Relaxed crystal structures

Cu6CrO8 (Fm-3m), relaxed in HSE06:
{"group": "Fm-3m", "cell": {"a": 9.022}, "sites": [["Cu", "24d", 0, 0.25, 0.25], ["Cr", "4a", 0, 0, 0], ["O", "32f", 0.1349, 0.1349, 0.1349]]}

RbGd2CuTe4 (Cmcm), relaxed in r2SCAN:
{"group": "Cmcm", "cell": {"a": 4.431, "b": 15.337, "c": 15.494}, "sites": [["Rb", "4c", 0, 0.1101, 0.25], ["Gd", "8f", 0, 0.3653, 0.0634], ["Cu", "4c", 0, 0.8381, 0.25], ["Te", "4a", 0, 0, 0], ["Te", "4c", 0, 0.4304, 0.25], ["Te", "8f", 0, 0.2644, 0.6128]]}

Ba4GdCu3O9 (Pm-3n), relaxed in r2SCAN:
{"group": "Pm-3n", "cell": {"a": 8.101}, "sites": [["Ba", "8e", 0.25, 0.25, 0.25], ["Gd", "2a", 0, 0, 0], ["Cu", "6b", 0, 0.5, 0.5], ["O", "6c", 0.25, 0, 0.5], ["O", "12f", 0.2756, 0, 0]]}

CsGd2CuTe4 (C2/m), relaxed in r2SCAN:
{"group": "C2/m", "cell": {"a": 38.016, "b": 4.391, "c": 21.258, "beta": 107.67}, "sites": [["Cs", "4i", 0.0172, 0, 0.2475], ["Cs", "4i", 0.1101, 0, 0.4502], ["Cs", "4i", 0.2377, 0, 0.1155], ["Gd", "2a", 0, 0, 0], ["Gd", "2c", 0, 0, 0.5], ["Gd", "4i", 0.122, 0, 0.8629], ["Gd", "4i", 0.1673, 0, 0.2797], ["Gd", "4i", 0.241, 0, 0.5838], ["Gd", "4i", 0.369, 0, 0.3084], ["Gd", "4i", 0.3975, 0, 0.9741], ["Cu", "4i", 0.2018, 0, 0.6825], ["Cu", "4i", 0.39, 0, 0.8279], ["Cu", "4i", 0.452, 0, 0.3626], ["Te", "4i", 0.0608, 0, 0.9312], ["Te", "4i", 0.0795, 0, 0.6039], ["Te", "4i", 0.1393, 0, 0.1307], ["Te", "4i", 0.1779, 0, 0.7831], ["Te", "4i", 0.206, 0, 0.4326], ["Te", "4i", 0.2752, 0, 0.7329], ["Te", "4i", 0.3164, 0, 0.3964], ["Te", "4i", 0.3344, 0, 0.039], ["Te", "4i", 0.3858, 0, 0.7051], ["Te", "4i", 0.425, 0, 0.229], ["Te", "4i", 0.4593, 0, 0.9032], ["Te", "4i", 0.4777, 0, 0.5855]]}

Sr2GdCu3O7 (Pmmm), relaxed in r2SCAN:
{"group": "Pmmm", "cell": {"a": 3.718, "b": 3.851, "c": 11.377}, "sites": [["Sr", "2q", 0, 0, 0.3204], ["Gd", "1a", 0, 0, 0], ["Cu", "1h", 0.5, 0.5, 0.5], ["Cu", "2t", 0.5, 0.5, 0.152], ["O", "1d", 0.5, 0, 0.5], ["O", "2r", 0, 0.5, 0.1282], ["O", "2s", 0.5, 0, 0.1322], ["O", "2t", 0.5, 0.5, 0.3382]]}

Ba10Gd4YCu15O35 (Pmmm), relaxed in r2SCAN:
{"group": "Pmmm", "cell": {"a": 3.878, "b": 11.66, "c": 19.161}, "sites": [["Ba", "2m", 0, 0.3185, 0], ["Ba", "4u", 0, 0.3189, 0.1997], ["Ba", "4u", 0, 0.3189, 0.3999], ["Gd", "2q", 0, 0, 0.1996], ["Gd", "2q", 0, 0, 0.3999], ["Y", "1a", 0, 0, 0], ["Cu", "1h", 0.5, 0.5, 0.5], ["Cu", "2p", 0.5, 0.148, 0.5], ["Cu", "2t", 0.5, 0.5, 0.0996], ["Cu", "2t", 0.5, 0.5, 0.2997], ["Cu", "4v", 0.5, 0.1469, 0.0994], ["Cu", "4v", 0.5, 0.1481, 0.2997], ["O", "1g", 0, 0.5, 0.5], ["O", "2n", 0, 0.1252, 0.5], ["O", "2o", 0.5, 0.1217, 0], ["O", "2p", 0.5, 0.3415, 0.5], ["O", "2r", 0, 0.5, 0.0999], ["O", "2r", 0, 0.5, 0.2996], ["O", "4u", 0, 0.1238, 0.0986], ["O", "4u", 0, 0.1252, 0.2996], ["O", "4v", 0.5, 0.1253, 0.1995], ["O", "4v", 0.5, 0.1253, 0.3998], ["O", "4v", 0.5, 0.3414, 0.0997], ["O", "4v", 0.5, 0.3415, 0.2998]]}

Ba10Gd3Y2Cu15O35 (Pmmm), relaxed in r2SCAN:
{"group": "Pmmm", "cell": {"a": 3.829, "b": 11.653, "c": 19.381}, "sites": [["Ba", "2m", 0, 0.3189, 0], ["Ba", "4u", 0, 0.3184, 0.4003], ["Ba", "4u", 0, 0.3189, 0.2003], ["Gd", "1a", 0, 0, 0], ["Gd", "2q", 0, 0, 0.2006], ["Y", "2q", 0, 0, 0.4004], ["Cu", "1h", 0.5, 0.5, 0.5], ["Cu", "2p", 0.5, 0.1457, 0.5], ["Cu", "2t", 0.5, 0.5, 0.1002], ["Cu", "2t", 0.5, 0.5, 0.3003], ["Cu", "4v", 0.5, 0.148, 0.1003], ["Cu", "4v", 0.5, 0.147, 0.3009], ["O", "1f", 0.5, 0.5, 0], ["O", "2n", 0, 0.1223, 0.5], ["O", "2o", 0.5, 0.1254, 0], ["O", "2p", 0.5, 0.3412, 0.5], ["O", "2t", 0.5, 0.5, 0.2003], ["O", "2t", 0.5, 0.5, 0.4002], ["O", "4u", 0, 0.1237, 0.3018], ["O", "4u", 0, 0.125, 0.1004], ["O", "4v", 0.5, 0.1221, 0.4005], ["O", "4v", 0.5, 0.1254, 0.2007], ["O", "4v", 0.5, 0.3414, 0.1002], ["O", "4v", 0.5, 0.3412, 0.3004]]}

Ba10Gd2Y3Cu15O35 (P2/m), relaxed in r2SCAN:
{"group": "P2/m", "cell": {"a": 5.442, "b": 11.653, "c": 13.844, "beta": 100.56}, "sites": [["Ba", "2i", 0, 0.3188, 0], ["Ba", "4o", 0.2, 0.3189, 0.3999], ["Ba", "4o", 0.3999, 0.3187, 0.8001], ["Gd", "2m", 0.1999, 0, 0.3999], ["Y", "1a", 0, 0, 0], ["Y", "2m", 0.4001, 0, 0.8002], ["Cu", "1e", 0.5, 0.5, 0], ["Cu", "2j", 0.5, 0.1466, 0], ["Cu", "2n", 0.1002, 0.5, 0.1997], ["Cu", "2n", 0.2999, 0.5, 0.6002], ["Cu", "4o", 0.0997, 0.1466, 0.1994], ["Cu", "4o", 0.3002, 0.1478, 0.6005], ["O", "1f", 0, 0.5, 0.5], ["O", "2j", 0.5, 0.341, 0], ["O", "2k", 0, 0.1254, 0.5], ["O", "2l", 0.5, 0.1252, 0.5], ["O", "2n", 0.1993, 0.5, 0.9004], ["O", "2n", 0.4004, 0.5, 0.2997], ["O", "4o", 0.1, 0.3412, 0.1997], ["O", "4o", 0.1025, 0.1236, 0.7017], ["O", "4o", 0.2005, 0.1221, 0.9006], ["O", "4o", 0.2997, 0.1219, 0.0994], ["O", "4o", 0.3, 0.3412, 0.6002], ["O", "4o", 0.4007, 0.1238, 0.2982]]}

Ba10GdY4Cu15O35 (Pmmm), relaxed in r2SCAN:
{"group": "Pmmm", "cell": {"a": 3.821, "b": 3.872, "c": 58.211}, "sites": [["Ba", "2q", 0, 0, 0.0641], ["Ba", "2q", 0, 0, 0.1367], ["Ba", "2q", 0, 0, 0.2639], ["Ba", "2q", 0, 0, 0.3366], ["Ba", "2q", 0, 0, 0.4637], ["Gd", "1a", 0, 0, 0], ["Y", "2q", 0, 0, 0.2003], ["Y", "2q", 0, 0, 0.4001], ["Cu", "1h", 0.5, 0.5, 0.5], ["Cu", "2t", 0.5, 0.5, 0.0297], ["Cu", "2t", 0.5, 0.5, 0.1004], ["Cu", "2t", 0.5, 0.5, 0.1712], ["Cu", "2t", 0.5, 0.5, 0.2294], ["Cu", "2t", 0.5, 0.5, 0.3002], ["Cu", "2t", 0.5, 0.5, 0.371], ["Cu", "2t", 0.5, 0.5, 0.4293], ["O", "1d", 0.5, 0, 0.5], ["O", "2r", 0, 0.5, 0.0251], ["O", "2r", 0, 0.5, 0.1759], ["O", "2r", 0, 0.5, 0.2247], ["O", "2r", 0, 0.5, 0.3757], ["O", "2r", 0, 0.5, 0.4245], ["O", "2s", 0.5, 0, 0.0252], ["O", "2s", 0.5, 0, 0.1005], ["O", "2s", 0.5, 0, 0.1759], ["O", "2s", 0.5, 0, 0.2248], ["O", "2s", 0.5, 0, 0.3002], ["O", "2s", 0.5, 0, 0.3757], ["O", "2s", 0.5, 0, 0.4246], ["O", "2t", 0.5, 0.5, 0.0686], ["O", "2t", 0.5, 0.5, 0.1322], ["O", "2t", 0.5, 0.5, 0.2684], ["O", "2t", 0.5, 0.5, 0.332], ["O", "2t", 0.5, 0.5, 0.4682]]}
